Relaxed surfaces of Cd4MnTeSe4 (I-4)

Miller indices refer to the conventional cell with roughly a = 9.8 Å, c = 6.2 Å. A slab's termination, or an adsorbate's site, needn't be the most stable one. Unless it was free, the lattice is the bulk crystal's, which may come from another functional.

A (210) slab (16 Cd, 4 Mn, 16 Se and 4 Te atoms, net moment 20 μB), relaxed in RPBE with the first 20 atoms held:
40
Lattice="6.2934 0 0 0 22.2749 0 0 0 21.2925" pbc="T T F"
Cd 0.087 8.912 9.417
Se 1.646 11.14 9.419
Se 1.5 2.341 9.535
Mn 0 4.455 9.533
Se 1.5 6.569 9.53
Cd 6.206 13.25 9.531
Te 1.573 15.592 9.533
Cd 6.206 17.935 9.534
Cd 0.087 -0.002 9.648
Se 1.646 20.045 9.646
Cd 3.234 2.229 11.645
Se 4.793 4.457 11.646
Cd 3.059 6.567 11.758
Te 4.72 8.91 11.76
Cd 3.059 11.252 11.762
Se 4.647 17.933 11.762
Mn 3.147 20.047 11.76
Se 4.647 22.161 11.758
Se 4.793 13.363 11.874
Cd 3.234 15.591 11.875
Te 4.98 0.024 7.07
Se 4.796 8.988 7.208
Se 4.838 13.185 7.206
Se 4.925 17.82 7.151
Se 4.964 4.523 7.356
Cd 3.743 15.534 7.708
Cd 3.576 19.991 7.806
Cd 3.595 2.326 7.861
Cd 3.636 6.728 7.915
Mn 3.631 11.099 7.856
Mn 0.485 13.403 13.437
Cd 0.49 17.775 13.377
Cd 0.449 22.177 13.431
Cd 0.43 4.511 13.486
Cd 0.597 8.968 13.584
Se 1.817 19.979 13.937
Se 1.778 6.682 14.142
Se 1.691 11.318 14.086
Se 1.649 15.514 14.085
Te 1.834 2.203 14.222

A (210) slab with N added as an adsorbate (16 Cd, 4 Mn, 1 N, 16 Se and 4 Te atoms, net moment 17 μB), relaxed in RPBE with the first 20 atoms held:
41
Lattice="6.2934 0 0 0 22.2749 0 0 0 21.2925" pbc="T T F"
Te 4.98 0.024 5.82
Se 4.925 17.82 5.901
Se 4.796 8.988 5.958
Se 4.838 13.185 5.956
Se 4.964 4.523 6.106
Cd 3.743 15.534 6.458
Cd 3.595 2.326 6.611
Mn 3.631 11.099 6.606
Cd 3.576 19.991 6.556
Cd 3.636 6.728 6.665
Cd 0.087 8.912 8.167
Se 1.646 11.14 8.169
Se 1.5 2.341 8.285
Mn 0 4.455 8.283
Se 1.5 6.569 8.28
Cd 6.206 13.25 8.281
Te 1.573 15.592 8.283
Cd 6.206 17.935 8.284
Cd 0.087 -0.002 8.398
Se 1.646 20.045 8.396
Se 4.714 4.439 10.366
Te 4.659 8.969 10.517
Se 4.593 17.873 10.525
Se 4.602 22.152 10.491
Cd 3.081 2.215 10.595
Cd 3.003 6.599 10.614
Cd 2.984 11.338 10.586
Se 4.829 13.392 10.615
Mn 3.097 20.003 10.593
Cd 3.109 15.535 10.736
Cd 0.301 4.539 12.24
Cd 0.385 17.722 12.187
Cd 0.343 22.129 12.219
Cd 0.498 9.025 12.374
Mn 0.056 13.389 12.573
Se 1.727 19.932 12.74
Se 1.532 11.441 12.829
Se 1.657 6.712 12.942
Se 1.474 15.393 12.865
Te 1.655 2.202 13.085
N 5.415 13.377 13.775

A (210) slab with N added as an adsorbate (16 Cd, 4 Mn, 1 N, 16 Se and 4 Te atoms, net moment 19 μB), relaxed in RPBE with the first 20 atoms held:
41
Lattice="6.2934 0 0 0 22.2749 0 0 0 21.2925" pbc="T T F"
Te 4.98 0.024 5.82
Se 4.925 17.82 5.901
Se 4.796 8.988 5.958
Se 4.838 13.185 5.956
Se 4.964 4.523 6.106
Cd 3.743 15.534 6.458
Cd 3.595 2.326 6.611
Mn 3.631 11.099 6.606
Cd 3.576 19.991 6.556
Cd 3.636 6.728 6.665
Cd 0.087 8.912 8.167
Se 1.646 11.14 8.169
Se 1.5 2.341 8.285
Mn 0 4.455 8.283
Se 1.5 6.569 8.28
Cd 6.206 13.25 8.281
Te 1.573 15.592 8.283
Cd 6.206 17.935 8.284
Cd 0.087 -0.002 8.398
Se 1.646 20.045 8.396
Se 4.723 4.443 10.355
Te 4.658 8.913 10.502
Se 4.665 18.001 10.534
Se 4.634 22.24 10.49
Cd 3.064 2.271 10.595
Cd 2.989 6.581 10.613
Cd 2.906 11.222 10.622
Se 4.683 13.303 10.561
Mn 3.137 20.118 10.557
Cd 3.207 15.615 10.726
Cd 0.439 18.143 12.148
Cd 0.361 0.03 12.209
Cd 0.282 4.54 12.235
Cd 0.473 8.876 12.374
Mn 0.117 13.199 12.369
Se 1.878 20.214 12.766
Se 1.509 11.229 12.903
Se 1.695 6.633 12.969
Te 1.712 2.289 13.128
N 0.568 14.705 13.131
Se 1.825 16.011 13.065

A (210) slab (16 Cd, 4 Mn, 16 Se and 4 Te atoms, net moment 20 μB), relaxed in RPBE with the first 20 atoms held:
40
Lattice="6.2934 0 0 0 22.2749 0 0 0 21.2925" pbc="T T F"
Te 4.98 0.024 5.82
Se 4.925 17.82 5.901
Se 4.796 8.988 5.958
Se 4.838 13.185 5.956
Se 4.964 4.523 6.106
Cd 3.743 15.534 6.458
Cd 3.595 2.326 6.611
Mn 3.631 11.099 6.606
Cd 3.576 19.991 6.556
Cd 3.636 6.728 6.665
Cd 0.087 8.912 8.167
Se 1.646 11.14 8.169
Se 1.5 2.341 8.285
Mn 0 4.455 8.283
Se 1.5 6.569 8.28
Cd 6.206 13.25 8.281
Te 1.573 15.592 8.283
Cd 6.206 17.935 8.284
Cd 0.087 -0.002 8.398
Se 1.646 20.045 8.396
Se 4.715 4.428 10.359
Te 4.689 8.931 10.516
Se 4.622 17.917 10.526
Se 4.607 22.17 10.487
Cd 3.076 2.219 10.594
Cd 3.007 6.583 10.607
Cd 3.006 11.274 10.591
Se 4.759 13.391 10.593
Mn 3.106 20.029 10.585
Cd 3.142 15.602 10.732
Cd 0.291 4.522 12.237
Mn 0.393 13.407 12.218
Cd 0.425 17.787 12.173
Cd 0.343 22.154 12.213
Cd 0.536 8.969 12.359
Se 1.757 19.987 12.744
Se 1.678 6.666 12.946
Se 1.616 11.329 12.887
Se 1.562 15.513 12.911
Te 1.663 2.208 13.091

A (210) slab (20 Cd, 5 Mn, 20 Se and 5 Te atoms, net moment 25 μB), relaxed in r2SCAN+rVV10:
50
Lattice="6.1232 0 0 0 21.6732 0 0 0 23.2656" pbc="T T F"
Te 4.626 0.005 6.906
Se 4.539 8.749 7.113
Se 4.667 17.366 7.14
Se 4.71 4.388 7.239
Se 4.602 12.838 7.156
Cd 3.555 15.122 7.73
Cd 3.358 2.271 7.819
Mn 3.384 10.808 7.846
Cd 3.303 19.445 7.832
Cd 3.444 6.538 7.867
Cd 6.016 0.03 9.34
Cd 6.063 8.666 9.252
Mn 5.999 4.34 9.389
Se 1.349 6.415 9.416
Se 1.47 10.825 9.436
Cd 5.888 12.87 9.445
Se 1.351 2.263 9.469
Te 1.397 15.161 9.46
Cd 5.894 17.457 9.466
Se 1.43 19.539 9.616
Cd 3.023 2.142 11.54
Se 4.548 4.331 11.506
Se 4.456 21.57 11.542
Cd 2.863 6.403 11.583
Te 4.53 8.669 11.633
Mn 2.96 19.506 11.633
Cd 2.863 10.936 11.683
Cd 3.023 15.197 11.725
Se 4.456 17.442 11.724
Se 4.548 13.008 11.759
Se 1.43 19.472 13.649
Te 1.397 2.178 13.806
Cd 5.888 4.469 13.82
Se 1.47 6.513 13.829
Se 1.349 10.924 13.849
Se 1.351 15.076 13.797
Cd 5.894 21.555 13.8
Mn 5.999 12.999 13.876
Cd 6.016 17.309 13.926
Cd 6.063 8.672 14.013
Mn 3.384 6.531 15.42
Cd 3.444 10.801 15.399
Cd 3.358 15.067 15.447
Cd 3.303 19.567 15.433
Cd 3.555 2.217 15.535
Se 4.71 12.95 16.027
Se 4.602 4.501 16.11
Se 4.667 21.646 16.126
Se 4.539 8.59 16.152
Te 4.626 17.333 16.36

A (132) slab (20 Cd, 5 Mn, 20 Se and 5 Te atoms, net moment 25 μB), relaxed in r2SCAN+rVV10 with the first 10 atoms held:
50
Lattice="7.5064 0 0 -2.5116 17.6894 0 0 0 23.2975" pbc="T T F"
Cd 0.051 10.552 11.522
Te 2.504 0.888 11.645
Se 5.068 4.405 11.55
Se 2.481 11.616 11.638
Mn 2.497 14.156 11.645
Cd 4.86 17.64 11.623
Cd 2.52 3.689 11.66
Se 0.06 7.912 11.728
Se 4.892 15 11.664
Cd 5.07 7.051 11.775
Te 5.111 14.955 6.993
Se 2.632 0.871 7.071
Se 0.125 7.985 7.142
Se 2.435 11.418 7.182
Se 5.211 4.228 7.258
Cd 5.47 6.732 7.757
Mn 0.306 10.353 7.839
Cd -2.135 17.569 7.824
Cd 2.89 3.302 7.913
Cd 2.724 13.888 7.856
Cd 1.257 17.685 9.261
Mn 6.252 3.542 9.437
Cd 1.1 7.066 9.399
Cd 3.705 10.782 9.397
Se -1.239 11.512 9.41
Se 6.225 0.997 9.48
Se 1.141 4.411 9.489
Te 3.742 7.982 9.502
Cd -1.295 14.191 9.462
Se 1.233 15.047 9.635
Se 1.298 15.032 13.709
Se 6.245 0.891 13.836
Cd 6.206 3.559 13.824
Se 1.193 4.549 13.771
Se 3.639 7.938 13.83
Te -1.269 11.53 13.791
Mn 1.233 7.092 13.869
Cd 3.596 10.605 13.865
Cd -1.26 14.337 13.899
Cd 1.248 17.671 14.029
Cd 2.716 3.25 15.435
Cd 2.896 13.883 15.42
Mn -2.196 17.48 15.407
Cd 5.376 6.898 15.465
Cd 0.466 10.305 15.535
Se 0.212 7.801 16.051
Se 5.068 15.126 16.1
Se 2.447 0.781 16.154
Se 2.679 11.433 16.194
Te 5.114 4.29 16.304

A (100) slab (12 Cd, 3 Mn, 12 Se and 3 Te atoms, net moment 15 μB), relaxed in r2SCAN+rVV10:
30
Lattice="6.1232 0 0 0 9.6926 0 0 0 29.7014" pbc="T T F"
Se 4.888 8.663 8.144
Cd 3.104 0.586 8.636
Se 1.222 2.065 9.155
Cd 3.501 6.953 9.577
Te 4.776 4.577 9.706
Mn 0.024 0.054 10.103
Cd 2.905 2.985 11.032
Se 1.453 7.797 10.953
Se 4.523 0.937 11.867
Cd 6.098 5.722 11.888
Cd 3.079 8.656 12.893
Se 1.529 3.927 13.054
Cd 5.93 2.062 13.825
Se 4.518 6.653 13.85
Te 1.405 0 14.851
Mn 3.044 4.846 14.851
Se 4.518 3.04 15.851
Cd 5.93 7.631 15.877
Se 1.529 5.765 16.647
Cd 3.079 1.037 16.808
Cd 6.098 3.971 17.813
Se 4.523 8.756 17.835
Se 1.453 1.896 18.748
Cd 2.905 6.708 18.669
Mn 0.024 9.638 19.598
Te 4.776 5.115 19.995
Cd 3.501 2.74 20.124
Se 1.222 7.628 20.546
Cd 3.104 9.107 21.065
Se 4.888 1.03 21.557

A (310) slab (32 Cd, 8 Mn, 32 Se and 8 Te atoms, net moment 40 μB), relaxed in r2SCAN+rVV10 with the first 28 atoms held:
80
Lattice="12.2464 0 0 3.0616 15.3253 0 0 0 26.6402" pbc="T T F"
Cd 6.021 8.476 11.398
Cd 12.144 8.476 11.398
Se 1.584 6.434 11.579
Se 7.708 6.434 11.579
Cd 6.226 4.268 11.882
Cd 12.349 4.268 11.882
Se 1.477 2.043 12.297
Se 7.6 2.043 12.297
Mn 0 0 12.601
Mn 6.123 0 12.601
Se 4.539 13.282 12.905
Se 10.662 13.282 12.905
Cd 3.164 11.057 13.32
Cd 9.287 11.057 13.32
Se 4.646 8.891 13.623
Se 10.769 8.891 13.623
Cd 2.959 6.849 13.804
Cd 9.082 6.849 13.804
Te 4.592 4.598 14.134
Te 10.716 4.598 14.134
Cd 2.959 2.346 14.463
Cd 9.082 2.346 14.463
Se 4.646 0.304 14.644
Se 10.769 0.304 14.644
Cd 6.226 13.463 14.947
Cd 12.349 13.463 14.947
Se 7.6 11.238 15.362
Se 13.724 11.238 15.362
Se 7.841 6.124 7.306
Se 1.835 5.803 7.383
Te 7.841 1.649 7.642
Te 1.786 1.411 7.661
Cd 6.62 4.105 8.135
Cd 12.717 3.708 8.235
Cd 12.225 7.166 8.194
Se 10.964 12.798 8.333
Se 4.716 12.594 8.399
Cd 9.55 14.942 8.838
Cd 3.38 14.749 8.877
Se 4.755 8.149 9.121
Cd 3.668 10.436 9.333
Cd 9.631 10.902 9.283
Mn 8.976 6.162 9.401
Se 10.406 8.345 9.384
Mn 3.19 6.257 9.554
Se 4.561 4.109 9.818
Se 10.695 4.212 9.801
Cd 3.088 1.919 10.121
Cd 9.159 2.005 10.079
Se 7.662 15.087 10.602
Se 13.76 15.174 10.609
Cd 5.963 13.035 10.655
Cd 12.151 13.059 10.689
Te 13.741 10.761 11.045
Te 7.607 10.787 11.099
Mn 6.111 9.166 15.711
Mn 12.255 9.176 15.702
Se 1.466 7.13 15.957
Se 7.573 7.09 15.967
Cd 12.332 4.895 16.443
Cd 6.162 4.836 16.496
Se 7.692 2.637 16.693
Se 1.611 2.77 16.673
Cd 0.122 0.544 16.835
Cd 3.563 11.512 16.937
Cd 5.611 0.763 17.054
Cd 9.505 11.061 17.067
Te 10.412 13.728 17.052
Te 4.925 13.808 17.442
Cd 3.57 7.23 17.508
Cd 9.653 7.165 17.499
Se 4.83 9.452 17.829
Se 11.058 9.307 17.934
Mn 9.701 3.145 18.083
Mn 3.533 3.056 18.315
Cd 12.215 15.118 18.369
Se 4.7 5.23 18.628
Se 10.872 5.218 18.626
Se 10.985 1.245 19.084
Se 4.532 1.112 19.274

A (310) slab (32 Cd, 8 Mn, 32 Se and 8 Te atoms, net moment 39.5 μB), relaxed in r2SCAN+rVV10:
80
Lattice="6.1232 0 0 0 30.6506 0 0 0 26.6402" pbc="T T F"
Te 4.399 26.31 6.84
Se 4.715 21.811 7.546
Se 1.608 6.486 7.657
Cd 3.439 24.054 7.945
Se 1.54 1.916 8.119
Se 4.69 17.377 8.26
Cd 0.543 4.208 8.476
Cd 3.615 19.741 8.553
Cd 5.931 7.813 8.7
Se 1.562 28.595 8.698
Se 4.695 13.375 8.851
Cd 0.006 26.44 8.934
Mn 0.305 30.613 9.12
Mn 3.483 15.545 9.304
Se 1.515 24.337 9.75
Cd 6.008 22.267 9.77
Cd 2.799 6.838 10.039
Se 4.265 9.106 10.016
Cd 3.269 11.712 10.044
Te 4.468 4.586 10.17
Cd 2.882 2.18 10.349
Te 1.5 19.99 10.306
Cd 6.016 17.728 10.5
Se 4.518 0.176 10.721
Cd 3.013 28.503 10.816
Se 1.584 15.661 10.899
Cd 6.081 13.617 11.12
Se 4.563 26.465 11.285
Se 1.284 11.274 11.59
Mn 3.012 24.509 11.774
Mn 5.936 9.234 11.983
Se 4.527 22.471 12.018
Se 1.233 7.128 12.142
Cd 6.039 4.815 12.504
Se 1.467 2.698 12.612
Cd 3.139 20.281 12.588
Se 4.655 18.096 12.77
Cd 5.915 0.582 12.895
Cd 2.902 16.162 13.194
Te 1.492 29.055 13.206
Te 4.554 13.856 13.434
Cd 5.964 26.748 13.446
Cd 2.854 11.679 13.746
Se 1.594 24.815 13.87
Se 4.529 9.563 14.028
Cd 2.978 7.445 14.137
Cd 0.078 22.63 14.052
Se 4.295 5.132 14.498
Se 1.465 20.44 14.622
Mn 2.875 3.026 14.657
Mn 6.073 18.402 14.866
Se 4.345 0.987 15.05
Se 1.502 16.446 15.356
Cd 3.019 29.294 15.52
Se 4.645 27.25 15.741
Cd 6.075 14.407 15.824
Se 1.456 12.084 15.919
Cd 2.955 25.183 16.14
Cd 5.944 10.081 16.291
Te 4.562 22.921 16.334
Te 1.406 7.675 16.47
Cd 0.208 0.548 16.596
Se 1.203 3.154 16.625
Cd 5.861 5.423 16.601
Se 4.576 18.574 16.891
Cd 2.946 20.644 16.871
Mn 0.421 27.366 17.336
Mn 3.367 12.298 17.52
Cd 3.067 16.471 17.706
Se 1.633 29.536 17.789
Cd 2.87 4.447 17.94
Se 4.624 14.316 17.942
Cd 0.553 23.169 18.087
Cd 3.604 8.052 18.165
Se 1.628 25.534 18.38
Se 4.602 10.344 18.521
Cd 0.377 18.857 18.695
Se 4.67 5.775 18.983
Se 1.654 21.1 19.094
Te 1.338 16.601 19.8

A (110) slab (16 Cd, 4 Mn, 16 Se and 4 Te atoms, net moment 20 μB), relaxed in r2SCAN+rVV10 with the first 14 atoms held:
40
Lattice="7.5064 0 0 2.5116 11.1815 0 0 0 28.0874" pbc="T T F"
Cd 3.821 1.595 11.883
Cd 8.83 7.185 11.883
Se 6.318 1.087 12.58
Se 3.82 6.678 12.58
Cd 7.372 3.405 13.331
Cd 4.874 8.996 13.331
Te 2.504 2.795 14.044
Te 7.513 8.386 14.044
Cd 3.812 5.168 14.756
Cd 8.821 10.759 14.756
Se 6.241 4.406 15.508
Se 3.744 9.997 15.508
Cd 2.52 1.014 16.205
Cd 7.529 6.604 16.205
Te 3.497 0.015 6.825
Cd 4.999 1.65 8.316
Se 7.58 1.431 8.522
Se 5.327 6.997 8.495
Cd 6.319 9.486 8.872
Cd 3.289 8.274 8.986
Cd 1.242 3.313 9.739
Se 3.839 3.46 9.952
Se 8.754 9.152 10.08
Mn 0.114 0.095 10.634
Mn 5.048 5.621 10.594
Se 7.442 5.034 11.233
Se 5.006 10.548 11.174
Se 5.054 0.592 16.841
Se 2.573 6.13 16.914
Mn 6.206 2.742 17.475
Mn 3.713 8.398 17.462
Se 6.238 8.13 18.009
Se 1.041 2.044 18.198
Cd 2.802 3.894 18.333
Cd 5.599 5.958 19.004
Cd 7.808 10.329 19.167
Se 2.594 9.139 19.535
Se 5.037 3.625 19.604
Cd 4.24 11.064 19.884
Te 3.991 0.408 21.175

A (210) slab (32 Cd, 8 Mn, 32 Se and 8 Te atoms, net moment 40 μB), relaxed in r2SCAN+rVV10 with the first 24 atoms held:
80
Lattice="6.1232 0 0 0 21.6732 0 0 0 29.7676" pbc="T T F"
Se 4.646 12.992 11.735
Cd 3.164 15.179 11.741
Cd 0.102 17.331 13.692
Se 1.584 19.518 13.698
Te 1.531 2.167 13.8
Cd 6.021 4.443 13.793
Se 1.477 10.939 13.812
Mn 0 13.004 13.8
Se 1.477 15.069 13.788
Cd 6.021 21.565 13.808
Se 1.584 6.49 13.902
Cd 0.102 8.677 13.908
Cd 3.164 10.829 15.859
Se 4.646 13.016 15.865
Se 4.539 4.437 15.979
Mn 3.062 6.502 15.967
Se 4.539 8.567 15.956
Cd 2.959 15.063 15.975
Te 4.592 17.339 15.967
Cd 2.959 19.614 15.96
Cd 3.164 2.175 16.076
Se 4.646 21.661 16.07
Cd 0.102 4.327 18.027
Se 1.584 6.514 18.033
Te 4.762 21.663 6.934
Se 4.648 8.718 7.107
Se 4.717 12.817 7.142
Se 4.754 17.345 7.077
Se 4.839 4.375 7.254
Cd 3.664 15.099 7.72
Cd 3.495 2.256 7.847
Mn 3.504 10.785 7.84
Cd 3.564 6.514 7.905
Cd 3.433 19.427 7.851
Cd 0.071 8.641 9.227
Cd 0.043 0.014 9.359
Mn 0.015 4.327 9.396
Se 1.587 10.806 9.43
Cd 6.01 12.854 9.425
Cd 6.034 17.441 9.366
Se 1.491 2.251 9.501
Se 1.483 6.4 9.471
Te 1.52 15.142 9.47
Se 1.564 19.517 9.643
Se 4.673 4.328 11.506
Cd 3.185 2.131 11.565
Te 4.638 8.643 11.601
Se 4.567 17.435 11.611
Se 4.594 21.56 11.556
Cd 2.979 6.378 11.667
Cd 2.998 10.909 11.673
Mn 3.097 19.511 11.672
Cd 6.059 8.597 18.095
Cd 6.041 13.127 18.101
Mn 0.036 21.668 18.096
Se 1.505 2.07 18.156
Te 1.577 10.863 18.167
Cd 0.123 17.375 18.203
Se 1.532 19.619 18.211
Se 1.611 15.178 18.262
Se 4.625 21.662 20.125
Te 4.582 4.364 20.298
Cd 2.948 6.652 20.343
Se 4.649 8.7 20.338
Se 4.545 13.106 20.297
Se 4.553 17.255 20.267
Cd 2.972 2.065 20.402
Mn 3.077 15.179 20.372
Cd 3.104 19.492 20.409
Cd 3.132 10.865 20.541
Cd 0.371 0.079 21.917
Mn 0.442 8.721 21.927
Cd 0.503 12.992 21.863
Cd 0.433 17.25 21.921
Cd 0.602 4.407 22.048
Se 1.778 15.131 22.514
Se 1.656 6.689 22.625
Se 1.693 2.161 22.691
Se 1.587 10.788 22.661
Te 1.7 19.517 22.834

A (132) slab (32 Cd, 8 Mn, 32 Se and 8 Te atoms, net moment 40 μB), relaxed in r2SCAN+rVV10 with the first 24 atoms held:
80
Lattice="7.5064 0 0 -2.5116 17.6894 0 0 0 29.7958" pbc="T T F"
Se 0.06 7.912 11.728
Cd 5.07 7.051 11.775
Cd 6.309 3.475 13.688
Se 1.308 15.017 13.716
Se 1.232 4.539 13.804
Mn 1.249 7.078 13.811
Se 3.643 7.922 13.83
Cd 3.611 10.563 13.789
Te -1.256 11.5 13.811
Cd -1.24 14.301 13.826
Se 6.318 0.834 13.894
Cd 1.31 17.662 13.941
Se 0.059 7.939 15.882
Cd 2.549 14.086 15.854
Mn 0 0 15.977
Se 2.395 0.844 15.996
Cd 2.363 3.485 15.955
Te 5.002 4.422 15.977
Cd 5.018 7.223 15.992
Se 4.978 15.15 15.97
Cd 0.061 10.584 16.108
Se 2.557 11.446 16.06
Se 6.317 0.861 18.049
Cd 1.3 7.008 18.02
Te 5.134 14.953 6.965
Se 2.651 0.861 7.074
Se 0.14 7.955 7.143
Se 5.229 4.199 7.244
Se 2.452 11.409 7.157
Cd 5.484 6.701 7.757
Mn 0.338 10.322 7.837
Cd -2.113 17.556 7.838
Cd 2.91 3.289 7.932
Cd 2.76 13.873 7.852
Cd 1.302 17.66 9.242
Mn 6.276 3.513 9.42
Cd 1.101 7.048 9.41
Cd 3.735 10.755 9.354
Se -1.211 11.485 9.405
Cd -1.24 14.161 9.404
Se 6.263 0.968 9.523
Se 1.16 4.393 9.516
Te 3.749 7.958 9.491
Se 1.274 15.026 9.639
Se 5.095 4.392 11.521
Cd 0.064 10.568 11.547
Te 2.533 0.867 11.616
Se 2.515 11.596 11.595
Se 4.923 14.951 11.602
Cd 2.541 3.673 11.69
Mn 2.514 14.139 11.675
Cd 4.889 17.591 11.676
Cd 3.773 0.109 18.117
Mn 3.757 10.587 18.118
Cd -1.393 14.07 18.088
Cd 6.356 3.513 18.226
Se 3.757 8.045 18.173
Se -1.35 11.425 18.191
Te 1.257 14.993 18.174
Se 1.355 4.359 18.267
Se 2.559 11.464 20.187
Se 2.467 0.972 20.252
Se 4.926 4.365 20.307
Te -0.002 7.975 20.302
Se 5 15.017 20.311
Cd 4.963 17.687 20.308
Mn 2.526 3.509 20.394
Cd 4.872 7.026 20.397
Cd -0.001 10.785 20.432
Cd 2.524 14.098 20.554
Cd 6.658 3.325 21.949
Cd 4.147 10.316 21.91
Mn -0.933 13.926 21.895
Cd 1.477 17.37 21.924
Cd 1.738 6.736 22.033
Se 1.486 4.234 22.561
Se -1.202 11.58 22.615
Se 3.942 7.873 22.71
Se 1.197 14.907 22.663
Te 6.388 0.718 22.792
